Relaxed structures from a DFT study of SiHCl2 adsorbed on Si-terminated CoSi2(111) precovered with 6.3 CH2CHCH2 per nm²

They can include metastable forms and reference structures, such as a clean host or a free molecule. Learned potentials proposed many of the starting structures, and made any amorphous part.

A slab (C21Cl2Co36H36Si73), relaxed in rev-vdW-DF2 with the first 54 atoms held:
168
Lattice="11.3475 0 0 -5.6737 9.8272 0 0 0 30" pbc="T T F"
Si 0 2.184 6
Si 3.783 2.184 6
Si 7.565 2.184 6
Si -1.891 5.46 6
Si 1.891 5.46 6
Si 5.674 5.46 6
Si -3.782 8.735 6
Si 0 8.735 6
Si 3.783 8.735 6
Co 1.891 1.092 6.772
Co 5.674 1.092 6.772
Co 9.456 1.092 6.772
Co 0 4.368 6.772
Co 3.783 4.368 6.772
Co 7.565 4.368 6.772
Co -1.891 7.643 6.772
Co 1.891 7.643 6.772
Co 5.674 7.643 6.772
Si 0 0 7.544
Si 3.783 0 7.544
Si 7.565 0 7.544
Si -1.891 3.276 7.544
Si 1.891 3.276 7.544
Si 5.674 3.276 7.544
Si -3.783 6.552 7.544
Si 0 6.552 7.544
Si 3.783 6.552 7.544
Si 1.891 1.092 9.088
Si 5.674 1.092 9.088
Si 9.456 1.092 9.088
Si 0 4.368 9.088
Si 3.783 4.368 9.088
Si 7.565 4.368 9.088
Si -1.891 7.643 9.088
Si 1.891 7.643 9.088
Si 5.674 7.643 9.088
Co 0 0 9.861
Co 3.783 0 9.861
Co 7.565 0 9.861
Co -1.891 3.276 9.861
Co 1.891 3.276 9.861
Co 5.674 3.276 9.861
Co -3.783 6.552 9.861
Co 0 6.552 9.861
Co 3.783 6.552 9.861
Si 0 2.184 10.633
Si 3.783 2.184 10.633
Si 7.565 2.184 10.633
Si -1.891 5.46 10.633
Si 1.891 5.46 10.633
Si 5.674 5.46 10.633
Si -3.782 8.735 10.633
Si 0 8.735 10.633
Si 3.783 8.735 10.633
Si 5.657 3.254 12.136
Si 3.795 6.528 12.13
Si 1.906 9.823 12.119
Si 1.853 3.236 12.15
Si -1.887 3.303 12.166
Si -3.748 6.538 12.163
Si -0.054 6.506 12.171
Si -5.649 9.803 12.164
Si -1.936 9.781 12.162
Co 1.86 5.419 12.929
Co -0.02 8.714 12.857
Co 3.72 2.136 12.997
Co 7.526 2.157 12.997
Co 5.657 5.423 13.015
Co 3.763 8.702 13
Co -0.036 2.183 13.067
Co -3.747 8.672 13.149
Co -1.9 5.487 13.188
Si 1.853 7.616 13.437
Si 5.64 1.05 13.488
Si 9.429 1.067 13.515
Si 3.759 4.342 13.514
Si 5.66 7.619 13.543
Si 1.853 1.059 13.608
Si 7.555 4.339 13.561
Si 0.024 4.39 13.69
Si -1.768 7.702 13.834
Si 0.433 8.977 15.137
Si 4.442 2.534 15.222
Si 2.516 5.763 15.211
Si 8.154 2.471 15.281
Si 0.644 2.568 15.346
Si 6.306 5.793 15.309
Si 4.401 9.075 15.3
Si -1.297 5.809 15.49
Co 2.477 8.01 15.508
Si -3.148 9.068 15.47
Co 6.289 1.349 15.601
Co 10.113 1.443 15.591
Co 4.428 4.718 15.633
Co 6.293 7.982 15.642
Co 2.555 1.472 15.694
Co 8.183 4.657 15.688
Co 0.643 4.753 16.002
Co -1.3 7.981 16.255
Si 8.171 0.324 16.595
Si -1.345 3.533 16.634
Si 2.615 3.613 16.643
Si 6.272 3.577 16.636
Si 0.771 6.904 16.562
Si 4.364 6.901 16.592
Si 0.613 0.381 16.671
Si 4.417 0.499 16.697
Si -3.284 6.821 16.763
H 0.729 8.877 17.811
C 0.079 7.987 17.864
C 0.599 4.451 18.117
H 2.818 6.481 18.347
C -0.555 3.495 18.366
C 1.983 3.899 18.428
H 6.544 5.949 18.358
C 3.774 7.034 18.436
C -1.184 8.329 18.375
H 9.589 0.109 18.511
C 8.599 0.589 18.482
H 6.801 2.215 18.52
H -0.175 2.473 18.469
C 6.278 3.184 18.522
H 8.803 1.671 18.567
H 0.406 5.42 18.599
C 7.479 6.503 18.563
H 3.485 8.081 18.574
H 5.681 8.87 18.585
H -3.97 9.3 18.621
C -4.978 9.734 18.57
C -1.348 9.819 18.565
H 4.163 2.556 18.669
H -1.813 7.622 18.915
H 3.36 0.295 18.981
H 1.945 2.975 19.027
H 2.628 4.615 18.954
H -2.59 4.794 19.043
H 6.923 3.878 19.08
H -4.179 7.432 19.054
H 5.122 0.421 19.193
C 4.986 2.994 19.241
H -1.132 3.726 19.274
C -3.019 5.698 19.476
H 4.815 5.492 19.613
C 4.511 6.541 19.626
C 7.797 0.133 19.656
H 1.795 8.915 19.662
C 0.452 0.722 19.796
H -0.567 1.088 19.953
H 1.562 6.749 20.29
C 4.782 3.269 20.534
H 2.376 0.597 20.718
C 7.5 0.896 20.715
C 4.768 7.269 20.721
C 1.346 0.957 20.766
H 7.808 1.945 20.768
C -2.772 5.988 20.759
H 4.471 8.319 20.806
H 3.818 3.082 21.011
H 5.57 3.704 21.157
H -3.179 6.888 21.229
H -2.147 5.345 21.38
H 6.932 0.504 21.559
H 5.3 6.838 21.572
H 1.067 1.517 21.66
Si 1.295 6.536 21.729
Cl 0.68 4.579 21.96
Cl -0.212 7.832 22.282
H 2.444 6.766 22.631

A slab (C21Cl2Co36H36Si73), relaxed in rev-vdW-DF2 with the first 54 atoms held:
168
Lattice="11.3475 0 0 -5.6737 9.8272 0 0 0 30" pbc="T T F"
Si 0 2.184 6
Si 3.783 2.184 6
Si 7.565 2.184 6
Si -1.891 5.46 6
Si 1.891 5.46 6
Si 5.674 5.46 6
Si -3.782 8.735 6
Si 0 8.735 6
Si 3.783 8.735 6
Co 1.891 1.092 6.772
Co 5.674 1.092 6.772
Co 9.456 1.092 6.772
Co 0 4.368 6.772
Co 3.783 4.368 6.772
Co 7.565 4.368 6.772
Co -1.891 7.643 6.772
Co 1.891 7.643 6.772
Co 5.674 7.643 6.772
Si 0 0 7.544
Si 3.783 0 7.544
Si 7.565 0 7.544
Si -1.891 3.276 7.544
Si 1.891 3.276 7.544
Si 5.674 3.276 7.544
Si -3.783 6.552 7.544
Si 0 6.552 7.544
Si 3.783 6.552 7.544
Si 1.891 1.092 9.088
Si 5.674 1.092 9.088
Si 9.456 1.092 9.088
Si 0 4.368 9.088
Si 3.783 4.368 9.088
Si 7.565 4.368 9.088
Si -1.891 7.643 9.088
Si 1.891 7.643 9.088
Si 5.674 7.643 9.088
Co 0 0 9.861
Co 3.783 0 9.861
Co 7.565 0 9.861
Co -1.891 3.276 9.861
Co 1.891 3.276 9.861
Co 5.674 3.276 9.861
Co -3.783 6.552 9.861
Co 0 6.552 9.861
Co 3.783 6.552 9.861
Si 0 2.184 10.633
Si 3.783 2.184 10.633
Si 7.565 2.184 10.633
Si -1.891 5.46 10.633
Si 1.891 5.46 10.633
Si 5.674 5.46 10.633
Si -3.782 8.735 10.633
Si 0 8.735 10.633
Si 3.783 8.735 10.633
Si 5.657 3.253 12.136
Si 3.796 6.529 12.13
Si 1.906 9.822 12.12
Si 1.852 3.236 12.151
Si -1.887 3.303 12.166
Si -3.748 6.538 12.163
Si -0.054 6.505 12.171
Si -5.649 9.803 12.164
Si -1.937 9.781 12.162
Co 1.862 5.419 12.925
Co -0.021 8.713 12.857
Co 3.72 2.135 12.997
Co 7.525 2.156 12.997
Co 5.658 5.423 13.015
Co 3.762 8.702 13.001
Co -0.037 2.184 13.068
Co -1.9 5.487 13.189
Co -3.747 8.671 13.15
Si 1.853 7.615 13.437
Si 5.64 1.049 13.488
Si 9.429 1.067 13.516
Si 3.759 4.342 13.514
Si 5.659 7.619 13.543
Si 1.852 1.058 13.608
Si 7.554 4.338 13.561
Si 0.027 4.392 13.693
Si -1.769 7.701 13.836
Si 0.43 8.974 15.137
Si 4.439 2.532 15.223
Si 2.51 5.759 15.211
Si 8.151 2.469 15.282
Si 0.641 2.568 15.348
Si 6.302 5.791 15.309
Si 4.398 9.073 15.302
Si -1.299 5.807 15.491
Co 2.474 8.007 15.509
Si -3.151 9.066 15.471
Co 6.286 1.346 15.603
Co 10.11 1.442 15.593
Co 4.424 4.716 15.635
Co 6.29 7.981 15.644
Co 2.553 1.47 15.695
Co 8.18 4.656 15.687
Co 0.638 4.751 16.009
Co -1.304 7.979 16.256
Si 8.168 0.322 16.596
Si -1.349 3.533 16.637
Si 2.612 3.611 16.645
Si 6.269 3.575 16.635
Si 0.769 6.902 16.566
Si 4.359 6.899 16.594
Si 0.609 0.38 16.672
Si 4.413 0.497 16.698
Si -3.287 6.818 16.764
H 0.725 8.878 17.813
C 0.075 7.987 17.866
C 0.594 4.448 18.122
H 2.818 6.457 18.346
C -0.564 3.497 18.371
C 1.977 3.891 18.431
H 6.539 5.937 18.35
C 3.763 7.028 18.436
C -1.188 8.327 18.376
H 9.583 0.098 18.515
C 8.595 0.584 18.484
H 6.8 2.214 18.519
H -0.189 2.473 18.479
C 6.279 3.185 18.522
H 8.804 1.664 18.569
H 0.406 5.417 18.605
C 7.466 6.503 18.562
H 3.455 8.07 18.569
H 5.674 8.871 18.585
H -3.976 9.296 18.621
C -4.983 9.734 18.571
C -1.353 9.818 18.566
H 4.164 2.558 18.672
H -1.818 7.621 18.916
H 3.354 0.294 18.98
H 1.937 2.963 19.023
H 2.623 4.602 18.963
H -4.208 7.433 19.041
H 6.927 3.878 19.077
H -2.591 4.812 19.08
H 5.116 0.42 19.195
C 4.988 2.998 19.242
H -1.144 3.732 19.275
C -3.037 5.716 19.495
H 4.825 5.51 19.627
C 4.503 6.553 19.633
C 7.79 0.132 19.658
H 1.784 8.915 19.667
C 0.45 0.721 19.797
H -0.569 1.087 19.956
H 1.562 6.741 20.301
C 4.785 3.277 20.535
H 2.375 0.594 20.718
C 7.495 0.898 20.716
C 4.74 7.291 20.725
C 1.345 0.954 20.767
H 7.805 1.946 20.768
C -2.813 6.024 20.778
H 4.424 8.335 20.803
H 3.821 3.09 21.013
H 5.573 3.713 21.155
H -3.237 6.926 21.231
H -2.191 5.395 21.416
H 6.925 0.508 21.56
H 5.274 6.874 21.581
H 1.067 1.514 21.661
Si 1.277 6.515 21.735
Cl 0.623 4.567 21.937
Cl -0.21 7.832 22.292
H 2.423 6.711 22.649

A slab (C21Cl2Co36H36Si73), relaxed in rev-vdW-DF2 with the first 54 atoms held:
168
Lattice="11.3475 0 0 -5.6737 9.8272 0 0 0 30" pbc="T T F"
Si 0 2.184 6
Si 3.783 2.184 6
Si 7.565 2.184 6
Si -1.891 5.46 6
Si 1.891 5.46 6
Si 5.674 5.46 6
Si -3.782 8.735 6
Si 0 8.735 6
Si 3.783 8.735 6
Co 1.891 1.092 6.772
Co 5.674 1.092 6.772
Co 9.456 1.092 6.772
Co 0 4.368 6.772
Co 3.783 4.368 6.772
Co 7.565 4.368 6.772
Co -1.891 7.643 6.772
Co 1.891 7.643 6.772
Co 5.674 7.643 6.772
Si 0 0 7.544
Si 3.783 0 7.544
Si 7.565 0 7.544
Si -1.891 3.276 7.544
Si 1.891 3.276 7.544
Si 5.674 3.276 7.544
Si -3.783 6.552 7.544
Si 0 6.552 7.544
Si 3.783 6.552 7.544
Si 1.891 1.092 9.088
Si 5.674 1.092 9.088
Si 9.456 1.092 9.088
Si 0 4.368 9.088
Si 3.783 4.368 9.088
Si 7.565 4.368 9.088
Si -1.891 7.643 9.088
Si 1.891 7.643 9.088
Si 5.674 7.643 9.088
Co 0 0 9.861
Co 3.783 0 9.861
Co 7.565 0 9.861
Co -1.891 3.276 9.861
Co 1.891 3.276 9.861
Co 5.674 3.276 9.861
Co -3.783 6.552 9.861
Co 0 6.552 9.861
Co 3.783 6.552 9.861
Si 0 2.184 10.633
Si 3.783 2.184 10.633
Si 7.565 2.184 10.633
Si -1.891 5.46 10.633
Si 1.891 5.46 10.633
Si 5.674 5.46 10.633
Si -3.782 8.735 10.633
Si 0 8.735 10.633
Si 3.783 8.735 10.633
Si 1.864 3.249 12.146
Si 5.66 3.256 12.134
Si 3.787 6.529 12.133
Si 1.899 9.816 12.12
Si -1.885 3.286 12.153
Si -3.754 6.533 12.16
Si -0.043 6.507 12.162
Si -5.655 9.81 12.151
Si -1.929 9.788 12.15
Co -0.031 8.705 12.89
Co 3.737 2.145 13.002
Co 7.533 2.155 12.996
Co 1.858 5.426 12.977
Co 5.656 5.425 13.019
Co 3.762 8.708 12.993
Co -0.021 2.185 13.062
Co -1.9 5.45 13.142
Co -3.777 8.688 13.093
Si 5.651 1.051 13.485
Si 9.44 1.069 13.506
Si 3.761 4.349 13.527
Si 1.861 7.628 13.468
Si 5.656 7.62 13.534
Si 1.868 1.064 13.587
Si 7.553 4.338 13.555
Si 0.015 4.381 13.667
Si -1.832 7.662 13.716
Si 4.494 2.562 15.218
Si 0.522 9.029 15.186
Si 8.226 2.49 15.267
Si 0.707 2.587 15.325
Si 2.554 5.827 15.255
Si 6.344 5.804 15.307
Si 4.454 9.104 15.297
Si -1.256 5.828 15.449
Si -3.125 9.094 15.407
Co 2.536 8.066 15.527
Co 6.357 1.403 15.571
Co 10.18 1.465 15.558
Co 4.459 4.748 15.627
Co 6.333 7.998 15.616
Co 2.616 1.483 15.659
Co 8.228 4.669 15.668
Co 0.686 4.782 15.946
Co -1.28 7.993 16.069
Si 8.224 0.37 16.619
Si 4.504 0.468 16.625
Si -1.288 3.555 16.608
Si 2.664 3.628 16.622
Si 6.315 3.603 16.634
Si 4.417 6.931 16.607
Si 0.782 6.992 16.601
Si 0.677 0.401 16.653
Si -3.229 6.842 16.703
C 0.641 4.405 18.071
C -0.908 8.276 18.151
C -0.496 3.441 18.331
C 0.482 7.732 18.326
H 9.757 0.286 18.432
H -0.125 2.414 18.408
C 2.036 3.904 18.396
H 2.882 6.658 18.419
H 1.209 8.551 18.402
C -1.075 9.748 18.447
C 8.738 0.701 18.482
H 8.878 1.795 18.491
C 6.304 3.268 18.524
H 0.418 5.368 18.532
H 6.681 6.139 18.462
C 3.9 7.091 18.463
C -4.837 9.762 18.546
H 4.245 2.44 18.614
H 6.961 2.386 18.586
C -3.658 6.583 18.553
H -1.649 7.642 18.636
H 3.757 8.165 18.636
H 5.886 8.852 18.589
H -3.796 9.405 18.553
H -2.587 4.713 18.884
H 2.649 4.661 18.904
H 3.661 0.157 18.966
H 5.435 0.359 19.01
H 2.03 2.996 19.017
H 6.819 4.07 19.072
H -3.808 7.534 19.078
C 5.016 2.939 19.208
H -1.053 3.667 19.249
C -2.795 5.678 19.348
H 0.602 7.117 19.259
H 4.788 5.395 19.543
C 4.637 6.475 19.598
C 8.115 0.278 19.772
C 0.594 0.736 19.782
H -0.438 1.033 19.993
H 2.349 9.032 19.965
C 4.769 3.181 20.499
H 2.568 0.735 20.593
C -2.287 5.944 20.558
C 1.521 1.027 20.703
H 7.865 2.196 20.669
C 5.05 7.13 20.688
C 7.77 1.111 20.763
H 4.895 8.205 20.818
H 3.818 2.917 20.962
H 5.506 3.677 21.139
H -1.681 5.21 21.094
H -2.478 6.895 21.064
H 5.549 6.607 21.506
H 1.256 1.567 21.614
H 7.39 0.726 21.71
Si 0.912 6.729 21.75
Cl 1.284 4.653 21.874
H -0.31 6.909 22.619
Cl 2.395 7.696 22.88

A slab (C21Cl2Co36H36Si73), relaxed in rev-vdW-DF2 with the first 54 atoms held:
168
Lattice="11.3475 0 0 -5.6737 9.8272 0 0 0 30" pbc="T T F"
Si 0 2.184 6
Si 3.783 2.184 6
Si 7.565 2.184 6
Si -1.891 5.46 6
Si 1.891 5.46 6
Si 5.674 5.46 6
Si -3.782 8.735 6
Si 0 8.735 6
Si 3.783 8.735 6
Co 1.891 1.092 6.772
Co 5.674 1.092 6.772
Co 9.456 1.092 6.772
Co 0 4.368 6.772
Co 3.783 4.368 6.772
Co 7.565 4.368 6.772
Co -1.891 7.643 6.772
Co 1.891 7.643 6.772
Co 5.674 7.643 6.772
Si 0 0 7.544
Si 3.783 0 7.544
Si 7.565 0 7.544
Si -1.891 3.276 7.544
Si 1.891 3.276 7.544
Si 5.674 3.276 7.544
Si -3.783 6.552 7.544
Si 0 6.552 7.544
Si 3.783 6.552 7.544
Si 1.891 1.092 9.088
Si 5.674 1.092 9.088
Si 9.456 1.092 9.088
Si 0 4.368 9.088
Si 3.783 4.368 9.088
Si 7.565 4.368 9.088
Si -1.891 7.643 9.088
Si 1.891 7.643 9.088
Si 5.674 7.643 9.088
Co 0 0 9.861
Co 3.783 0 9.861
Co 7.565 0 9.861
Co -1.891 3.276 9.861
Co 1.891 3.276 9.861
Co 5.674 3.276 9.861
Co -3.783 6.552 9.861
Co 0 6.552 9.861
Co 3.783 6.552 9.861
Si 0 2.184 10.633
Si 3.783 2.184 10.633
Si 7.565 2.184 10.633
Si -1.891 5.46 10.633
Si 1.891 5.46 10.633
Si 5.674 5.46 10.633
Si -3.782 8.735 10.633
Si 0 8.735 10.633
Si 3.783 8.735 10.633
Si 1.864 3.249 12.146
Si 5.659 3.256 12.133
Si 3.786 6.529 12.134
Si 1.899 9.815 12.12
Si -1.885 3.287 12.153
Si -3.754 6.533 12.16
Si -0.043 6.507 12.162
Si -5.654 9.81 12.151
Si -1.929 9.788 12.15
Co -0.031 8.704 12.891
Co 3.736 2.147 13.002
Co 7.532 2.155 12.995
Co 1.858 5.427 12.978
Co 5.656 5.425 13.019
Co 3.761 8.707 12.993
Co -0.021 2.185 13.06
Co -1.9 5.451 13.142
Co -3.776 8.689 13.094
Si 5.65 1.051 13.483
Si 9.44 1.069 13.503
Si 3.76 4.351 13.529
Si 1.861 7.628 13.471
Si 5.656 7.62 13.533
Si 1.868 1.065 13.587
Si 7.553 4.338 13.554
Si 0.015 4.382 13.667
Si -1.831 7.662 13.718
Si 4.494 2.564 15.218
Si 0.52 9.029 15.189
Si 8.228 2.489 15.264
Si 0.708 2.587 15.324
Si 2.551 5.828 15.259
Si 6.344 5.804 15.309
Si 4.453 9.102 15.297
Si -3.124 9.096 15.408
Si -1.256 5.828 15.45
Co 2.535 8.066 15.531
Co 6.358 1.405 15.565
Co 10.182 1.462 15.553
Co 4.457 4.75 15.63
Co 6.333 7.998 15.615
Co 2.616 1.486 15.659
Co 8.228 4.669 15.666
Co 0.685 4.782 15.948
Co -1.28 7.99 16.074
Si 8.221 0.37 16.618
Si 4.505 0.469 16.62
Si -1.287 3.551 16.6
Si 2.664 3.63 16.628
Si 6.314 3.602 16.633
Si 4.416 6.934 16.611
Si 0.781 6.996 16.611
Si 0.679 0.398 16.654
Si -3.229 6.847 16.704
C 0.632 4.399 18.068
C -0.904 8.273 18.163
C -0.497 3.425 18.323
C 0.48 7.712 18.347
H 9.758 0.278 18.423
H -0.12 2.4 18.39
C 2.029 3.91 18.403
H 2.89 6.656 18.431
C -1.059 9.752 18.435
C 8.745 0.71 18.473
H 8.903 1.801 18.467
C 6.298 3.264 18.52
H 0.397 5.359 18.53
H 6.674 6.153 18.452
C 3.907 7.092 18.47
H 1.216 8.518 18.457
C -4.828 9.757 18.547
H 4.239 2.433 18.61
H 6.956 2.382 18.585
C -3.655 6.571 18.551
H 5.899 8.845 18.59
H -3.785 9.406 18.555
H -1.653 7.655 18.657
H 3.761 8.164 18.65
H -2.572 4.697 18.782
H 2.638 4.675 18.905
H 3.689 0.167 18.972
H 5.459 0.361 18.989
H 2.028 3.002 19.025
H 6.811 4.065 19.072
H -3.782 7.511 19.103
C 5.011 2.93 19.205
H -1.058 3.64 19.243
C -2.813 5.619 19.312
H 0.569 7.062 19.257
H 4.812 5.393 19.533
C 4.653 6.472 19.597
C 8.122 0.319 19.773
C 0.596 0.732 19.781
H -0.438 1.024 19.989
H 2.319 9.08 19.979
C 4.77 3.159 20.499
H 2.567 0.731 20.603
H 7.955 2.257 20.642
C -2.375 5.786 20.567
C 1.52 1.027 20.704
C 5.068 7.122 20.689
C 7.819 1.178 20.755
H 4.906 8.195 20.826
H 3.825 2.875 20.965
H 5.509 3.647 21.141
H -1.791 5.011 21.071
H -2.606 6.686 21.142
H 5.578 6.598 21.499
H 1.25 1.562 21.617
H 7.422 0.824 21.707
Si 0.502 7.046 21.794
Cl -0.735 8.765 21.835
Cl 2.285 7.627 22.74
H -0.14 6.14 22.82

A slab (C21Cl2Co36H36Si73, net moment 0.9 μB), relaxed in rev-vdW-DF2 with the first 54 atoms held:
168
Lattice="11.3475 0 0 -5.6737 9.8272 0 0 0 30" pbc="T T F"
Si 0 2.184 6
Si 3.783 2.184 6
Si 7.565 2.184 6
Si -1.891 5.46 6
Si 1.891 5.46 6
Si 5.674 5.46 6
Si -3.782 8.735 6
Si 0 8.735 6
Si 3.783 8.735 6
Co 1.891 1.092 6.772
Co 5.674 1.092 6.772
Co 9.456 1.092 6.772
Co 0 4.368 6.772
Co 3.783 4.368 6.772
Co 7.565 4.368 6.772
Co -1.891 7.643 6.772
Co 1.891 7.643 6.772
Co 5.674 7.643 6.772
Si 0 0 7.544
Si 3.783 0 7.544
Si 7.565 0 7.544
Si -1.891 3.276 7.544
Si 1.891 3.276 7.544
Si 5.674 3.276 7.544
Si -3.783 6.552 7.544
Si 0 6.552 7.544
Si 3.783 6.552 7.544
Si 1.891 1.092 9.088
Si 5.674 1.092 9.088
Si 9.456 1.092 9.088
Si 0 4.368 9.088
Si 3.783 4.368 9.088
Si 7.565 4.368 9.088
Si -1.891 7.643 9.088
Si 1.891 7.643 9.088
Si 5.674 7.643 9.088
Co 0 0 9.861
Co 3.783 0 9.861
Co 7.565 0 9.861
Co -1.891 3.276 9.861
Co 1.891 3.276 9.861
Co 5.674 3.276 9.861
Co -3.783 6.552 9.861
Co 0 6.552 9.861
Co 3.783 6.552 9.861
Si 0 2.184 10.633
Si 3.783 2.184 10.633
Si 7.565 2.184 10.633
Si -1.891 5.46 10.633
Si 1.891 5.46 10.633
Si 5.674 5.46 10.633
Si -3.782 8.735 10.633
Si 0 8.735 10.633
Si 3.783 8.735 10.633
Si 1.866 3.249 12.145
Si 5.661 3.256 12.133
Si 3.788 6.529 12.133
Si -5.657 9.81 12.149
Si -1.928 9.788 12.149
Si 1.897 9.814 12.119
Si -1.885 3.284 12.15
Si -3.755 6.532 12.159
Si -0.041 6.507 12.161
Co -0.033 8.703 12.903
Co 3.739 2.147 13.002
Co 7.534 2.155 12.996
Co 1.86 5.426 12.982
Co 5.658 5.425 13.021
Co 3.762 8.707 12.994
Co -0.02 2.185 13.058
Co -1.9 5.447 13.136
Co -3.782 8.691 13.084
Si 5.652 1.054 13.484
Si 9.442 1.068 13.504
Si 3.763 4.351 13.527
Si 1.864 7.627 13.469
Si 5.657 7.62 13.534
Si 1.87 1.065 13.58
Si 7.555 4.338 13.554
Si 0.014 4.381 13.662
Si -1.844 7.657 13.702
Si 4.503 2.569 15.214
Si 0.548 9.044 15.195
Si 8.238 2.498 15.262
Si 0.715 2.59 15.318
Si 2.564 5.834 15.257
Si 6.356 5.809 15.304
Si 4.466 9.109 15.295
Si -1.243 5.835 15.442
Si -3.118 9.101 15.395
Co 2.551 8.071 15.523
Co 6.368 1.415 15.565
Co 2.625 1.488 15.649
Co 10.19 1.469 15.553
Co 4.471 4.754 15.624
Co 6.343 8.002 15.616
Co 8.241 4.678 15.665
Co 0.697 4.783 15.935
Co -1.266 8.005 16.041
Si 0.69 0.407 16.647
Si 8.235 0.376 16.612
Si 4.511 0.477 16.613
Si -1.278 3.561 16.6
Si 2.676 3.63 16.61
Si 6.327 3.611 16.629
Si 4.433 6.935 16.603
Si 0.788 7.001 16.596
Si -3.215 6.849 16.7
C 0.655 4.39 18.054
C -0.89 8.269 18.116
C -0.486 3.433 18.322
C 0.494 7.691 18.338
H 9.768 0.292 18.426
H -0.125 2.402 18.397
C 2.051 3.894 18.385
H 2.897 6.655 18.408
C -1.038 9.747 18.423
C 8.75 0.712 18.476
H 8.895 1.805 18.485
C 6.326 3.279 18.521
H 0.43 5.353 18.509
H 6.707 6.135 18.47
C 3.91 7.099 18.459
H 1.235 8.487 18.47
C -4.818 9.775 18.545
H 4.273 2.44 18.625
H 6.979 2.393 18.576
C -3.639 6.595 18.559
H -1.64 7.66 18.617
H 3.756 8.172 18.622
H 5.912 8.86 18.589
H -3.773 9.43 18.552
H -2.555 4.738 18.926
H 2.659 4.656 18.892
H 3.715 0.153 18.973
H 5.487 0.349 18.973
H 2.049 2.986 19.005
H 6.847 4.077 19.068
H -3.801 7.552 19.072
C 5.043 2.949 19.213
H -1.039 3.664 19.244
H 0.552 7.027 19.219
C -2.758 5.715 19.365
H 4.8 5.419 19.563
C 4.631 6.497 19.609
C 8.129 0.291 19.767
C 0.605 0.746 19.781
H -0.432 1.02 19.998
H 2.361 9.042 19.951
C 4.798 3.201 20.503
H 2.585 0.803 20.574
C -2.216 6.022 20.551
C 1.531 1.068 20.693
H 7.875 2.202 20.678
C 5.005 7.16 20.712
C 7.781 1.116 20.762
H 4.844 8.236 20.829
H 3.849 2.933 20.97
H -2.394 6.991 21.027
H 5.534 3.705 21.137
H -1.576 5.318 21.086
H 5.5 6.647 21.54
H 1.262 1.606 21.603
H 7.391 0.731 21.706
Cl 1.407 4.905 21.78
Si 1.657 6.977 21.836
H 0.273 7.54 22.03
Cl 2.702 7.486 23.555
